Relaxed point defects in ScGeAl4IrSi (R3m)

Each is one defect in a periodic cell, named by the atoms that it adds and removes. Nearby atoms may have rearranged, and its site needn't be the most stable one. Unless it was free, the lattice is the bulk crystal's, which may come from another functional.

One interstitial He atom (Al28Ge7HeIr7Sc7Si7), relaxed in r2SCAN with the lattice free:
57
Lattice="-10.1544 -3.5176 0 18.2779 -3.5176 0 30.4632 -5.8626 10.2103" pbc="T T T"
Sc 8.119 -7.034 0.009
Sc -6.089 -3.514 0.009
Sc -2.033 -3.521 0.014
Sc 2.032 -3.522 0.009
Sc 6.097 -3.518 0.014
Sc 10.152 -3.514 0.014
Sc 14.216 -3.518 0.006
Ge 6.1 -5.855 1.588
Ge 10.139 -5.872 1.571
Ge 14.219 -5.873 1.588
Ge 18.294 -5.871 1.571
Ge 4.061 -2.327 1.571
Ge 8.124 -2.345 1.581
Ge 12.175 -2.343 1.588
Al -0.004 -4.691 2.617
Al 8.125 -4.686 2.617
Al 12.141 -4.719 2.609
Al 16.295 -4.714 2.609
Al 20.309 -4.69 2.618
Al 24.373 -4.693 2.617
Al 4.059 -4.637 2.609
He 14.216 -3.518 3.128
Al 20.292 -9.372 4.315
Al 6.108 -5.853 4.315
Al 10.147 -5.867 4.302
Al 14.217 -5.881 4.315
Al 18.285 -5.867 4.302
Al 22.339 -5.854 4.302
Al 26.401 -5.863 4.297
Ir 18.27 -8.205 5.143
Ir 22.339 -8.197 5.137
Ir 26.408 -8.202 5.143
Ir 12.177 -4.696 5.137
Ir 16.257 -4.695 5.137
Ir 20.309 -4.69 5.139
Ir 24.372 -4.699 5.143
Al 8.125 -7.033 6.008
Al 12.187 -7.038 6.008
Al 16.243 -7.034 6.012
Al 20.306 -7.035 6.008
Al 24.372 -7.04 6.012
Al 28.435 -7.032 6.012
Al 32.494 -7.035 6.004
Al 18.276 -8.206 7.678
Al 22.339 -8.208 7.67
Al 26.403 -8.207 7.678
Al 30.464 -8.209 7.67
Al 34.526 -8.207 7.67
Al 38.587 -8.208 7.673
Al 24.37 -4.692 7.678
Si 30.462 -10.553 8.65
Si 20.309 -7.034 8.65
Si 32.494 -7.035 8.647
Si 36.556 -7.036 8.65
Si 34.525 -10.552 8.654
Si 24.37 -7.036 8.654
Si 28.433 -7.035 8.654
